Relaxed structures: F-43m TaRuSb(110) on Pn-3m Cu2O(110)

1 cell of TaRuSb(110) on 1 of Cu2O(110), with [1-10] along [001]; the film is strained by −2.4% and −2.4% in the plane and +2.4% along its normal. The learned potential PET-MAD placed the film on the substrate, for up to three pairs of terminations. DFT then relaxed up to 6 Å on each side of the interface, with the rest of the substrate held and the rest of the film rigid, and the same atoms of each slab alone.

The strained slab of F-43m TaRuSb(110) alone (11 Ru, 11 Sb and 11 Ta atoms), relaxed in r2SCAN+rVV10:
33
Lattice="4.2398 0 0 0 5.996 0 0 0 35.84" pbc="T T F"
Sb 2.116 5.855 6.569
Ta 2.117 2.678 6.99
Ru 4.237 4.143 6.953
Ru 2.116 1.151 9.033
Ta 4.236 5.596 8.984
Sb 4.236 2.648 9.088
Sb 2.116 5.666 11.247
Ta 2.117 2.623 11.271
Ru 4.236 4.123 11.267
Ru 2.117 1.127 13.476
Sb 4.237 2.668 13.475
Ta 4.236 5.626 13.479
Ta 2.116 2.628 15.701
Ru 4.237 4.125 15.698
Sb 2.117 5.666 15.697
Ru 2.117 1.127 17.92
Sb 4.237 2.668 17.919
Ta 4.236 5.626 17.924
Ta 2.116 2.628 20.146
Ru 4.237 4.125 20.143
Sb 2.117 5.666 20.142
Ru 2.117 1.127 22.365
Sb 4.237 2.668 22.364
Ta 4.236 5.626 22.368
Ta 2.117 2.632 24.554
Ru 4.236 4.124 24.56
Sb 2.116 5.667 24.595
Sb 4.235 2.655 26.731
Ru 2.116 1.159 26.781
Ta 4.237 5.623 26.857
Ta 2.114 2.632 28.881
Ru 4.236 4.099 28.88
Sb 2.112 5.762 29.195
